Relaxed structures from a DFT study of an interstitial O2 molecule in amorphous Ga-Zn oxide (Ga:Zn = 1:5)

They can include metastable forms and reference structures, such as a clean host or a free molecule. Learned potentials proposed many of the starting structures, and made any amorphous part.

A periodic cell (Ga12O80Zn60, net moment 2 μB), relaxed in r2SCAN:
152
Lattice="12.2873 0 0 0 12.2873 0 0 0 12.2873" pbc="T T T"
Zn 10.193 3.337 0.019
Zn 8.361 0.628 0.112
Zn 11.427 5.887 0.079
O 7.184 8.648 0.078
O 9.819 7.076 0.332
Zn 2.358 11.984 0.342
Zn 11.5 0.659 0.398
O 1.031 6.251 0.432
O 4.965 10.953 0.499
Zn 3.816 9.553 0.702
O 3.63 1.125 0.902
O 8.798 2.346 0.934
Zn 8.787 5.551 1.089
O 4.221 5.986 1.082
O 12.274 8.837 1.099
O 1.682 3.427 1.169
Zn 2.463 5.175 1.318
Zn 9.228 10.289 1.283
O 7.71 11.534 1.352
O 10.669 11.515 1.424
O 10.668 4.696 1.474
Zn 1.429 7.635 1.718
Zn 5.604 4.652 1.755
O 7.185 6.041 1.942
Zn 10.697 7.924 1.861
Zn 7.229 8.062 1.952
O 3.007 8.589 2.03
Zn 4.665 12.12 1.973
Zn 12.211 3.43 2.132
Zn 12.171 10.485 2.102
O 1.638 11.378 2.083
O 11.793 1.546 2.203
Zn 2.883 2.318 2.238
O 9.046 8.819 2.548
Zn 4.286 7.187 2.704
O 5.628 8.594 2.811
Zn 8.561 2.635 2.879
O 5.92 0.904 2.99
O 4.265 3.521 2.954
Zn 10.438 0.251 3.12
O 2.358 6.194 3.124
Ga 7.366 12.043 3.146
Zn 0.838 0.454 3.281
O 6.901 3.621 3.296
Zn 2.441 10.013 3.262
Zn 10.614 5.105 3.597
O 11.123 6.998 3.559
O 4.016 11.136 3.641
O 8.738 0.821 3.667
Ga 5.543 2.484 3.846
O 0.252 4.412 3.78
O 2.246 1.58 3.943
Zn 7.026 5.607 3.872
O 11.802 11.344 3.874
O 9.915 3.398 4.062
Zn 0.707 6.373 4.144
Ga 5.255 9.798 4.123
Zn 3.51 4.932 4.151
O 5.11 6.043 4.293
Zn 9.466 8.065 4.3
O 6.899 10.67 4.307
O 1.435 8.949 4.51
O 8.485 6.48 4.738
Zn 1.184 3.062 4.802
Zn 3.308 0.241 5.002
Zn 0.417 10.342 5.298
O 4.865 1.918 5.535
Ga 10.392 2.466 5.537
O 4.537 8.853 5.55
O 2.685 4.06 5.681
O 7.334 4.434 5.814
Zn 4.984 6.976 6
Zn 7.604 10.243 6.045
O 1.279 12.098 5.953
O 12.161 2.4 6.082
O 0.671 6.49 6.076
Zn 2.362 8.287 6.071
O 9.112 8.92 6.106
O 10.228 0.628 6.169
O 6.363 3.897 6.311
O 4.2 11.577 6.533
Zn 8.186 6.848 6.599
O 8.941 2.794 6.673
Ga 3.786 2.946 6.712
Ga 11.927 0.199 6.805
Zn 11.317 6.508 6.831
Zn 5.63 0.506 6.914
O 11.673 10.587 6.949
O 7.432 12.058 6.885
Zn 1.962 5.37 7.031
O 3.265 6.831 7.091
Ga 8.725 0.994 7.233
O 6.408 6.665 7.297
Zn 4.655 9.795 7.294
Ga 10.244 9.566 7.422
Zn 2.423 11.533 7.423
O 9.7 5.843 7.54
O 2.115 9.574 7.516
O 2.681 1.777 7.587
O 6.649 9.465 7.623
Zn 0.849 2.485 7.827
Ga 9.137 4.057 8.031
O 4.334 4.062 8.056
O 11.231 8.121 8.076
Zn 5.892 5.063 8.406
O 1.26 4.261 8.54
O 12.098 0.904 8.569
Zn 0.545 9.217 8.57
O 5.467 1.084 8.768
O 10.601 3.376 8.838
O 9.464 10.539 8.775
Zn 7.521 10.593 8.816
O 7.604 4.319 8.92
Zn 6.189 7.901 8.88
O 8.552 1.27 9.035
Zn 3.242 7.384 8.973
O 4.459 8.923 9.106
Zn 3.597 1.198 9.272
Zn 10.349 6.907 9.343
O 2.619 11.784 9.352
Zn 3.036 4.115 9.511
Zn 10.463 1.676 9.724
Ga 6.914 0.854 9.845
Zn 11.988 4.277 9.771
O 8.599 7.428 9.903
Zn 0.797 12.151 9.941
O 1.592 8.31 10.017
Zn 3.101 9.982 9.979
O 5.939 6.315 10.076
O 12.05 10.452 10.155
Zn 7.78 5.657 10.322
O 3.115 5.891 10.309
O 11.71 6.077 10.418
Ga 10.254 10.926 10.421
O 7.214 11.39 10.472
O 3.105 2.538 10.663
Zn 1.356 6.567 10.819
O 10.097 0.371 11.173
O 11.795 3.035 11.312
O 6.649 1.541 11.524
Zn 4.757 5.766 11.502
Ga 8.751 8.202 11.553
Zn 0.666 9.377 11.572
O 0.891 0.611 11.727
Zn 1.407 2.507 11.737
O 8.687 4.601 11.659
O 9.665 9.774 11.694
O 2.423 10.214 11.782
Zn 4.658 2.22 11.932
Zn 7.344 3.28 12.001
Zn 6.649 10.505 12.111
O 5.533 3.946 12.206

A periodic cell (Ga12O80Zn60, net moment 2 μB), relaxed in HSE06:
152
Lattice="12.2873 0 0 0 12.2873 0 0 0 12.2873" pbc="T T T"
Zn 11.469 5.781 0.045
Zn 8.324 0.617 0.111
O 7.211 8.61 0.095
O 9.866 7.05 0.323
Zn 2.326 12.031 0.326
Zn 11.488 0.661 0.397
O 1.046 6.268 0.437
O 4.965 10.934 0.473
Zn 3.771 9.572 0.651
O 3.649 1.126 0.883
O 8.79 2.334 0.908
Zn 8.8 5.556 1.087
O 4.221 6.018 1.069
O 12.271 8.848 1.106
O 1.76 3.435 1.197
Zn 2.466 5.203 1.337
Zn 9.229 10.272 1.324
O 7.711 11.518 1.363
O 10.664 11.512 1.408
O 10.638 4.694 1.49
Zn 5.606 4.707 1.738
Zn 1.427 7.652 1.717
Zn 10.712 7.889 1.867
Zn 4.689 12.111 1.934
Zn 12.236 3.429 2.05
O 7.199 5.999 1.977
Zn 7.224 8.018 1.966
O 3.001 8.615 2.005
Zn 12.175 10.5 2.094
O 1.641 11.395 2.064
O 11.803 1.549 2.182
Zn 2.94 2.32 2.242
O 9.05 8.772 2.559
Zn 4.27 7.206 2.696
O 5.625 8.581 2.805
Zn 8.593 2.611 2.879
O 4.322 3.542 2.931
O 5.922 0.89 2.985
Zn 10.451 0.26 3.105
O 2.379 6.227 3.135
Zn 2.455 10.033 3.246
Ga 7.364 12.03 3.161
Zn 0.841 0.465 3.267
O 6.965 3.581 3.402
Zn 10.65 5.08 3.547
O 8.744 0.796 3.642
O 11.12 6.986 3.576
O 4.044 11.134 3.615
O 0.294 4.413 3.699
Ga 5.569 2.48 3.825
O 2.257 1.58 3.927
Zn 7.042 5.529 3.924
O 11.807 11.354 3.854
O 9.964 3.376 4.029
Zn 3.543 4.943 4.131
Zn 0.707 6.344 4.143
Ga 5.265 9.786 4.107
O 5.132 6.044 4.3
Zn 9.424 7.985 4.312
O 6.914 10.624 4.274
O 1.453 9.002 4.519
Zn 1.213 3.092 4.76
O 8.484 6.38 4.816
Zn 3.405 0.283 4.934
Zn 0.405 10.377 5.289
O 4.803 1.92 5.477
Ga 10.478 2.564 5.541
O 4.553 8.867 5.549
O 2.704 4.086 5.659
Zn 4.974 6.985 5.99
Zn 7.612 10.298 6.049
O 1.19 12.153 5.981
O 10.271 0.724 6.131
O 12.2 2.621 6.104
O 6.6 4.104 6.11
O 0.671 6.486 6.065
Zn 2.357 8.314 6.074
O 9.075 8.904 6.117
O 4.166 11.586 6.502
Zn 8.186 6.796 6.647
O 7.426 12.208 6.582
O 9.058 2.902 6.69
Ga 3.774 2.958 6.684
O 6.643 3.09 6.734
Ga 11.864 0.141 6.847
Zn 11.332 6.522 6.844
Zn 5.618 0.477 6.885
O 11.605 10.567 6.924
Zn 1.956 5.37 7.013
Ga 8.697 1.075 7.089
O 3.253 6.847 7.089
O 6.394 6.708 7.308
Zn 4.646 9.822 7.278
Ga 10.212 9.528 7.422
Zn 2.395 11.569 7.378
O 2.082 9.604 7.517
O 2.696 1.794 7.582
O 9.734 5.847 7.592
O 6.644 9.562 7.645
Zn 0.867 2.467 7.797
O 4.367 4.063 8.016
Ga 9.162 4.094 8.099
O 11.235 8.123 8.076
Zn 5.868 5.129 8.441
O 1.259 4.25 8.534
O 12.045 0.914 8.563
Zn 0.531 9.218 8.582
O 5.458 0.982 8.754
O 9.474 10.492 8.806
O 8.497 1.188 8.909
O 7.595 4.377 8.914
Zn 6.139 7.932 8.871
Zn 3.221 7.404 8.966
Zn 7.562 10.462 8.96
O 10.498 3.383 9.078
O 4.436 8.95 9.088
Zn 3.598 1.194 9.257
O 2.575 11.812 9.316
Zn 10.367 6.923 9.367
Zn 3.047 4.117 9.467
Zn 10.343 1.567 9.606
Ga 6.906 0.803 9.819
Zn 12.016 4.271 9.788
O 8.621 7.455 9.924
Zn 3.055 10.014 9.933
Zn 0.774 12.174 9.943
O 1.601 8.326 10.024
O 5.934 6.36 10.09
O 12.048 10.464 10.162
Zn 7.776 5.697 10.328
O 3.118 5.889 10.284
O 11.747 6.102 10.393
Ga 10.26 10.908 10.448
O 7.25 11.383 10.533
O 3.13 2.549 10.639
Zn 1.368 6.573 10.822
O 10.089 0.371 11.146
O 6.655 1.553 11.466
O 11.919 3.345 11.526
Zn 4.74 5.776 11.495
Ga 8.789 8.185 11.59
Zn 0.665 9.385 11.581
O 0.866 0.685 11.704
O 8.661 4.617 11.659
O 9.667 9.771 11.72
O 2.4 10.268 11.749
Zn 1.45 2.562 11.754
Zn 4.665 2.236 11.913
Zn 7.338 3.282 11.982
O 5.536 3.958 12.208
Zn 6.664 10.46 12.164
Zn 10.164 3.347 12.278

A periodic cell (Ga12O80Zn60, charge -1, net moment 1 μB), relaxed in r2SCAN:
152
Lattice="12.2873 0 0 0 12.2873 0 0 0 12.2873" pbc="T T T"
Zn 8.318 0.54 0.054
Zn 11.474 5.706 0.059
O 7.205 8.615 0.084
O 9.873 7.026 0.311
Zn 11.448 0.667 0.447
Zn 2.312 12.073 0.384
O 1.031 6.254 0.47
O 4.948 11.029 0.468
Zn 3.78 9.649 0.731
O 8.862 2.247 0.816
O 3.624 1.171 0.957
Zn 8.786 5.552 1.111
O 4.234 5.981 1.086
O -0.001 8.85 1.118
O 1.716 3.436 1.296
Zn 9.233 10.264 1.332
Zn 2.471 5.192 1.364
O 7.706 11.505 1.388
O 10.666 11.5 1.447
O 10.597 4.668 1.527
Zn 5.637 4.65 1.735
Zn 1.421 7.632 1.769
Zn 10.721 7.875 1.84
O 7.211 6.091 1.98
Zn 7.237 8.056 1.98
O 2.993 8.62 2.022
Zn 4.722 12.184 1.974
Zn 12.183 10.481 2.136
O 1.635 11.408 2.115
O 11.786 1.543 2.24
Zn 12.176 3.438 2.166
Zn 2.954 2.362 2.351
O 9.064 8.772 2.565
Zn 4.321 7.23 2.656
O 5.604 8.707 2.686
Zn 8.661 2.593 2.759
O 6.985 3.582 2.93
O 5.949 0.915 3.078
O 4.344 3.542 3.064
Zn 10.455 0.233 3.163
O 2.365 6.222 3.154
Ga 7.379 12.037 3.191
Zn 0.836 0.462 3.349
Zn 2.463 10.043 3.29
Zn 10.537 5.137 3.634
O 11.143 7.02 3.572
O 4.053 11.16 3.624
O 8.757 0.823 3.658
O 0.214 4.442 3.797
Ga 5.707 2.562 3.931
Zn 7.083 5.459 3.891
O 11.805 11.322 3.897
O 2.224 1.597 4.004
O 9.907 3.379 4.029
Ga 5.28 9.806 4.098
Zn 3.576 4.992 4.185
O 5.16 6.15 4.194
Zn 0.699 6.35 4.16
Zn 9.456 7.988 4.311
O 6.954 10.605 4.291
O 1.457 8.993 4.537
O 8.609 6.284 4.746
Zn 1.195 3.125 4.831
Zn 3.483 0.335 4.942
O 6.524 3.876 5.343
Zn 0.433 10.367 5.355
O 4.816 1.804 5.525
O 4.616 8.861 5.54
Ga 10.398 2.578 5.565
O 2.717 4.098 5.696
Zn 5.028 6.976 5.956
O 1.109 12.18 6.035
O 0.719 6.532 6.107
Zn 2.29 8.234 6.111
O 9.037 8.834 6.125
Zn 7.574 10.253 6.088
O 10.218 0.747 6.19
O 12.119 2.711 6.153
O 5.563 4.284 6.167
O 4.139 11.543 6.521
Zn 8.217 6.737 6.576
O 7.389 12.154 6.639
O 8.884 2.902 6.651
Ga 3.897 3.008 6.704
Ga 11.79 0.115 6.911
Zn 5.582 0.468 6.905
Zn 11.367 6.47 6.878
O 11.536 10.543 6.933
Ga 8.611 1.085 7.113
Zn 1.993 5.356 7.059
O 3.306 6.833 7.107
O 6.451 6.728 7.281
Zn 4.606 9.794 7.282
Ga 10.169 9.471 7.444
Zn 2.374 11.597 7.381
O 2.724 1.805 7.549
O 2.016 9.612 7.468
O 9.741 5.804 7.576
O 6.628 9.558 7.694
Zn 0.897 2.44 7.767
Ga 9.096 4.063 8.078
O 11.227 8.089 8.101
O 4.303 3.995 8.227
Zn 5.866 5.065 8.279
O 1.237 4.242 8.537
O 12.025 0.919 8.606
Zn 0.523 9.211 8.601
O 5.421 0.948 8.786
O 9.44 10.447 8.831
O 8.459 1.197 8.944
O 7.539 4.339 8.906
Zn 6.163 7.918 8.864
Zn 3.267 7.361 9.008
Zn 7.518 10.478 9.012
O 10.442 3.371 9.08
O 4.413 8.951 9.093
Zn 3.558 1.231 9.258
O 2.558 11.814 9.326
Zn 10.327 6.884 9.379
Zn 10.318 1.557 9.624
Zn 2.966 4.116 9.587
Zn 11.984 4.278 9.739
Ga 6.866 0.811 9.855
O 8.58 7.418 9.919
O 5.883 6.354 10.045
O 1.614 8.352 10.044
Zn 3.059 10.024 9.973
Zn 0.774 12.191 9.987
O 12.06 10.459 10.167
Zn 7.694 5.656 10.331
O 3.07 5.905 10.346
O 11.731 6.105 10.396
Ga 10.266 10.877 10.452
O 7.289 11.403 10.603
O 3.059 2.516 10.704
Zn 1.327 6.614 10.859
O 10.096 0.339 11.147
O 6.599 1.537 11.514
O 11.931 3.444 11.527
Zn 4.742 5.768 11.493
Ga 8.783 8.159 11.584
Zn 0.679 9.398 11.611
O 8.625 4.609 11.671
O 9.689 9.739 11.738
O 0.827 0.702 11.754
Zn 1.407 2.585 11.839
O 2.399 10.313 11.788
Zn 4.628 2.237 11.94
Zn 7.325 3.253 12.016
Zn 10.17 3.345 12.235
O 5.514 3.961 12.168
Zn 6.634 10.447 12.211

A periodic cell (Ga12O80Zn60, charge -1, net moment 1 μB), relaxed in HSE06:
152
Lattice="12.2873 0 0 0 12.2873 0 0 0 12.2873" pbc="T T T"
Zn 8.322 0.567 0.057
Zn 11.454 5.804 0.082
O 7.213 8.645 0.087
O 9.864 7.062 0.345
Zn 11.466 0.674 0.413
Zn 2.348 12.035 0.38
O 1.029 6.269 0.474
O 4.952 11.005 0.503
Zn 3.795 9.611 0.729
O 8.856 2.269 0.824
O 3.639 1.161 0.951
Zn 8.78 5.569 1.097
O 4.232 5.987 1.095
O 0.006 8.846 1.136
O 1.741 3.434 1.251
Zn 9.234 10.284 1.325
Zn 2.465 5.202 1.361
O 7.715 11.525 1.385
O 10.681 11.505 1.423
O 10.623 4.678 1.493
Zn 5.631 4.656 1.734
Zn 1.434 7.637 1.784
Zn 10.719 7.908 1.88
O 7.214 6.105 1.975
Zn 7.244 8.072 1.974
O 3.009 8.613 2.045
Zn 4.725 12.181 1.985
Zn 12.213 3.431 2.108
Zn 12.193 10.499 2.122
O 1.656 11.387 2.111
O 11.799 1.547 2.207
Zn 2.955 2.356 2.33
O 9.072 8.803 2.581
Zn 4.333 7.223 2.673
O 5.617 8.693 2.715
Zn 8.641 2.6 2.773
O 6.968 3.594 2.921
Zn 10.463 0.254 3.12
O 5.957 0.917 3.08
O 4.332 3.536 3.054
O 2.341 6.219 3.152
Ga 7.387 12.046 3.188
Zn 0.842 0.462 3.306
Zn 2.481 10.035 3.304
O 8.767 0.823 3.648
Zn 10.586 5.096 3.583
O 11.126 6.991 3.585
O 4.063 11.16 3.637
O 0.236 4.405 3.759
Ga 5.695 2.562 3.911
Zn 7.071 5.482 3.882
O 11.804 11.348 3.878
O 2.223 1.587 3.984
O 9.901 3.384 4.038
Ga 5.294 9.812 4.102
Zn 3.56 4.983 4.168
O 5.141 6.129 4.224
Zn 0.687 6.306 4.175
Zn 9.429 7.979 4.318
O 6.957 10.624 4.291
O 1.448 9.018 4.556
Zn 1.2 3.101 4.83
O 8.539 6.329 4.777
Zn 3.487 0.337 4.946
O 6.541 3.817 5.334
Zn 0.403 10.394 5.336
O 4.805 1.807 5.515
O 4.637 8.876 5.541
Ga 10.393 2.586 5.572
O 2.721 4.091 5.688
Zn 5 6.994 5.967
O 12.113 2.725 6.147
O 0.7 6.506 6.109
Zn 2.236 8.236 6.135
O 9.041 8.851 6.138
Zn 7.577 10.259 6.087
O 1.098 12.184 6.051
O 10.218 0.763 6.203
O 5.669 4.182 6.216
O 4.136 11.548 6.537
Zn 8.185 6.756 6.604
O 8.88 2.904 6.652
Ga 3.895 3.009 6.701
O 7.393 12.156 6.664
Ga 11.781 0.112 6.918
Zn 5.58 0.478 6.902
Zn 11.346 6.48 6.878
O 11.519 10.548 6.923
Ga 8.614 1.093 7.118
Zn 1.994 5.34 7.059
O 3.274 6.844 7.108
O 6.414 6.729 7.296
Zn 4.627 9.798 7.279
Zn 2.365 11.568 7.375
O 2.723 1.819 7.545
Ga 10.17 9.474 7.452
O 1.997 9.6 7.505
O 9.723 5.811 7.58
O 6.635 9.56 7.703
Zn 0.893 2.444 7.758
Ga 9.083 4.069 8.073
O 11.217 8.087 8.107
O 4.275 4.039 8.193
Zn 5.857 5.073 8.316
O 1.222 4.238 8.549
O 12.027 0.915 8.605
Zn 0.505 9.199 8.631
O 5.432 0.986 8.775
O 9.457 10.45 8.84
O 8.466 1.201 8.944
O 7.537 4.344 8.915
Zn 6.138 7.923 8.869
Zn 3.247 7.362 9.009
Zn 7.542 10.514 8.986
O 10.43 3.381 9.059
O 4.403 8.945 9.087
Zn 3.561 1.22 9.236
O 2.559 11.81 9.319
Zn 10.336 6.865 9.381
Zn 10.331 1.57 9.622
Zn 2.963 4.104 9.572
Ga 6.87 0.834 9.846
Zn 11.974 4.239 9.769
O 8.606 7.412 9.948
Zn 3.05 10.02 9.954
Zn 0.776 12.182 9.979
O 5.889 6.369 10.069
O 1.592 8.324 10.058
O 12.061 10.453 10.181
Zn 7.697 5.666 10.329
O 3.073 5.893 10.346
O 11.721 6.066 10.42
Ga 10.273 10.885 10.458
O 7.259 11.42 10.578
O 3.078 2.505 10.689
Zn 1.33 6.58 10.856
O 10.098 0.343 11.139
O 6.612 1.55 11.504
O 11.905 3.268 11.477
Zn 4.736 5.765 11.498
Ga 8.783 8.179 11.592
Zn 0.694 9.39 11.619
O 8.623 4.622 11.675
O 9.686 9.752 11.736
O 0.865 0.648 11.755
Zn 1.428 2.535 11.819
O 2.428 10.271 11.783
Zn 4.637 2.238 11.932
Zn 7.325 3.261 12.04
Zn 10.163 3.374 12.229
O 5.514 3.963 12.174
Zn 6.637 10.48 12.197

A periodic cell (Ga12O80Zn60, charge -2), relaxed in r2SCAN:
152
Lattice="12.2873 0 0 0 12.2873 0 0 0 12.2873" pbc="T T T"
O 9.818 7.014 0.141
Zn 10.1 3.311 0.163
Zn 8.212 0.62 0.316
O 1.003 6.269 0.4
O 4.915 10.974 0.44
Zn 1.984 12.043 0.49
Zn 11.333 0.667 0.631
Zn 3.726 9.638 0.736
O 3.398 1.104 0.981
Zn 8.745 5.582 1.019
O 4.218 6.113 1.002
O 12.089 8.902 0.967
O 8.672 2.366 1.054
O 1.749 3.517 1.242
Zn 2.47 5.278 1.342
Zn 9.18 10.291 1.299
O 7.569 11.452 1.423
O 10.565 4.767 1.521
Zn 1.281 7.778 1.492
Zn 5.54 4.775 1.745
Zn 10.601 7.793 1.725
O 10.503 11.608 1.768
O 7.143 5.984 1.941
Zn 7.132 8.002 1.886
Zn 4.587 12.153 1.911
O 2.851 8.626 1.983
O 11.935 1.676 2.186
Zn 12.192 3.568 2.191
Zn 11.905 10.352 2.247
O 1.262 11.401 2.277
Zn 2.868 2.396 2.369
O 8.924 8.699 2.396
Zn 4.18 7.242 2.676
O 5.523 8.615 2.74
O 5.792 0.907 3.02
Zn 8.679 2.545 3.029
O 4.405 3.534 2.96
O 2.566 6.158 3.184
Ga 7.207 12.016 3.188
Zn 2.268 10.015 3.263
O 11.255 7.133 3.442
Zn 0.634 0.616 3.497
O 7.091 3.59 3.528
O 3.897 11.088 3.548
O 0.28 4.634 3.749
Zn 10.524 5.308 3.691
Zn 10.183 11.947 3.716
O 8.584 0.711 3.79
Ga 5.677 2.523 3.92
Zn 7.207 5.53 3.929
O 10.015 3.485 4.039
O 10.906 10.088 3.976
O 2.225 1.708 4.07
Zn 0.836 6.578 4.074
Ga 5.14 9.78 4.096
Zn 3.715 4.952 4.199
Zn 9.716 8.363 4.211
O 5.319 6.034 4.361
O 1.466 8.698 4.445
O 6.765 10.645 4.364
O 8.802 6.407 4.602
Zn 1.23 3.341 4.811
Zn 3.032 0.06 4.931
O 11.005 0.751 5.139
Zn 0.171 9.896 5.133
O 1.081 11.753 5.213
Ga 10.592 2.544 5.458
O 4.453 8.863 5.543
O 5.27 2.165 5.708
O 2.845 4.127 5.717
Zn 5.051 7.03 5.992
O 0.83 6.533 6.083
Zn 2.373 8.26 6.113
O 9.007 8.855 6.121
Zn 7.506 10.197 6.08
O 12.18 3.056 6.213
Zn 8.339 6.815 6.437
O 4.074 11.651 6.476
Ga 11.926 12.201 6.523
O 9.104 2.659 6.646
Ga 3.987 3.028 6.724
Zn 11.471 6.416 6.816
O 11.637 10.37 6.844
Zn 5.566 0.52 6.917
O 7.425 12.066 6.971
Zn 2.061 5.374 7.076
O 6.561 6.722 7.191
O 3.362 6.864 7.168
Zn 4.436 9.841 7.324
O 9.834 5.757 7.441
O 2.133 9.7 7.437
Ga 8.601 1.073 7.484
O 2.898 1.807 7.508
Ga 10.168 9.446 7.45
Zn 2.358 11.705 7.507
Zn 1.039 2.428 7.627
O 6.452 9.531 7.601
O 10.307 0.275 7.697
O 0.695 0.503 7.904
Ga 9.237 4.026 7.951
O 11.277 8.053 8.035
O 4.43 4.126 8.115
Zn 5.986 5.143 8.256
O 1.33 4.188 8.544
Zn 0.559 9.254 8.513
O 7.678 4.41 8.733
O 5.322 0.956 8.819
Zn 6.188 7.938 8.823
Zn 7.405 10.636 8.782
O 9.282 10.171 8.866
Zn 3.292 7.418 9.044
O 10.653 0.275 9.113
O 10.475 3.32 9.088
O 8.148 1.53 9.199
O 4.423 8.989 9.207
Zn 3.494 1.222 9.34
Zn 10.365 6.883 9.309
Zn 3.08 4.13 9.543
O 2.597 11.796 9.503
Zn 12.038 4.198 9.714
Zn 0.653 12.195 9.85
O 8.613 7.386 9.851
Ga 6.654 0.815 10.021
O 5.952 6.335 9.994
O 1.602 8.391 10.005
Zn 9.895 1.828 10.103
Zn 3.083 10.046 10.14
O 11.965 10.455 10.095
Zn 7.8 5.617 10.26
O 3.095 5.919 10.322
O 11.768 6.056 10.299
Ga 10.153 11.033 10.318
O 7.133 11.368 10.483
O 2.994 2.564 10.713
Zn 1.323 6.622 10.773
Zn 4.778 5.814 11.447
O 9.868 0.428 11.482
Ga 8.765 8.251 11.47
Zn 0.529 9.456 11.511
O 11.824 3.497 11.584
O 8.553 4.509 11.648
O 0.63 0.693 11.679
O 6.427 1.486 11.714
O 9.594 9.883 11.683
Zn 1.294 2.555 11.874
O 2.251 10.302 11.911
Zn 4.467 2.243 12.043
Zn 7.206 3.237 12.124
Zn 6.6 10.426 12.108
O 5.411 3.958 12.227
Zn 11.457 5.639 12.242
O 7.145 8.579 12.27

A periodic cell (Ga12O80Zn60, charge -2), relaxed in HSE06:
152
Lattice="12.2873 0 0 0 12.2873 0 0 0 12.2873" pbc="T T T"
O 9.824 7.023 0.148
Zn 10.09 3.334 0.181
Zn 8.218 0.628 0.313
O 1.005 6.28 0.404
O 4.925 10.957 0.469
Zn 1.993 12.042 0.493
Zn 11.339 0.658 0.631
Zn 3.721 9.629 0.721
O 3.41 1.102 0.98
Zn 8.743 5.594 1.005
O 4.217 6.114 1.001
O 12.099 8.906 0.974
O 8.667 2.369 1.059
O 1.761 3.516 1.236
Zn 2.464 5.284 1.345
Zn 9.177 10.3 1.296
O 7.574 11.465 1.426
O 10.568 4.777 1.523
Zn 1.28 7.779 1.513
Zn 5.535 4.783 1.743
Zn 10.604 7.806 1.732
O 10.508 11.605 1.77
O 7.147 5.983 1.942
Zn 7.132 8.004 1.886
Zn 4.596 12.155 1.917
O 2.854 8.628 1.983
O 11.939 1.673 2.183
Zn 12.207 3.562 2.177
Zn 11.906 10.354 2.252
O 1.269 11.393 2.282
Zn 2.881 2.397 2.363
O 8.929 8.705 2.393
Zn 4.177 7.244 2.672
O 5.529 8.607 2.756
O 5.796 0.907 3.035
Zn 8.671 2.54 3.042
O 4.411 3.534 2.964
O 2.551 6.163 3.18
Ga 7.207 12.017 3.19
Zn 2.283 10.01 3.268
O 11.256 7.126 3.443
Zn 0.653 0.615 3.488
O 7.09 3.586 3.549
O 3.905 11.085 3.555
O 0.28 4.617 3.743
Zn 10.534 5.293 3.674
Zn 10.184 11.944 3.718
O 8.584 0.701 3.793
Ga 5.678 2.525 3.926
Zn 7.202 5.53 3.928
O 10.009 3.481 4.048
O 10.908 10.085 3.976
O 2.23 1.706 4.061
Zn 0.827 6.558 4.095
Ga 5.146 9.779 4.096
Zn 3.708 4.956 4.187
Zn 9.708 8.352 4.208
O 5.309 6.035 4.356
O 6.766 10.645 4.361
O 1.466 8.707 4.453
O 8.791 6.415 4.608
Zn 1.23 3.332 4.813
Zn 3.038 0.058 4.929
O 11.008 0.746 5.144
Zn 0.172 9.912 5.133
O 1.089 11.758 5.233
Ga 10.594 2.535 5.454
O 4.46 8.869 5.544
O 5.263 2.172 5.708
O 2.845 4.127 5.708
Zn 5.048 7.031 5.987
O 0.82 6.523 6.09
Zn 2.376 8.268 6.114
O 9.009 8.863 6.126
Zn 7.502 10.196 6.079
O 12.18 3.042 6.205
Zn 8.339 6.818 6.443
O 4.067 11.655 6.488
Ga 11.921 12.202 6.528
O 9.115 2.652 6.65
Ga 3.98 3.032 6.719
Zn 11.464 6.43 6.828
O 11.63 10.374 6.845
Zn 5.559 0.53 6.92
O 7.423 12.069 6.971
Zn 2.062 5.37 7.066
O 6.555 6.718 7.188
O 3.356 6.865 7.163
Zn 4.448 9.845 7.32
O 9.831 5.752 7.446
Ga 10.166 9.455 7.449
Ga 8.6 1.071 7.477
O 2.892 1.816 7.499
O 2.122 9.691 7.451
Zn 2.336 11.692 7.497
Zn 1.034 2.43 7.626
O 6.457 9.534 7.609
O 10.295 0.261 7.706
O 0.68 0.509 7.91
Ga 9.239 4.022 7.948
O 11.267 8.06 8.036
O 4.427 4.129 8.103
Zn 5.989 5.138 8.26
O 1.321 4.189 8.546
Zn 0.547 9.251 8.524
O 7.682 4.405 8.726
O 5.326 0.97 8.819
Zn 6.175 7.933 8.813
Zn 7.421 10.653 8.771
O 9.289 10.169 8.87
Zn 3.283 7.416 9.038
O 10.634 0.262 9.089
O 10.472 3.32 9.084
O 8.143 1.527 9.188
O 4.419 8.98 9.2
Zn 3.492 1.22 9.32
Zn 10.371 6.888 9.314
Zn 3.074 4.126 9.528
O 2.597 11.797 9.489
Zn 12.026 4.2 9.722
O 8.627 7.38 9.873
Zn 0.663 12.189 9.854
Ga 6.655 0.819 10.015
O 5.953 6.331 9.993
O 1.595 8.387 10.012
Zn 9.892 1.814 10.078
Zn 3.068 10.043 10.113
O 11.962 10.463 10.103
Zn 7.8 5.615 10.249
O 3.094 5.913 10.317
O 11.773 6.056 10.302
Ga 10.154 11.034 10.32
O 7.114 11.372 10.472
O 2.999 2.56 10.704
Zn 1.33 6.618 10.779
Zn 4.773 5.804 11.443
O 9.873 0.428 11.474
Ga 8.77 8.254 11.48
Zn 0.536 9.464 11.516
O 11.817 3.487 11.589
O 8.549 4.512 11.648
O 0.639 0.688 11.684
O 6.431 1.491 11.701
O 9.592 9.886 11.68
Zn 1.297 2.552 11.874
O 2.263 10.304 11.899
Zn 4.471 2.246 12.031
Zn 7.206 3.236 12.131
Zn 6.603 10.436 12.104
O 5.414 3.959 12.234
Zn 11.463 5.647 12.243
O 7.154 8.588 12.273
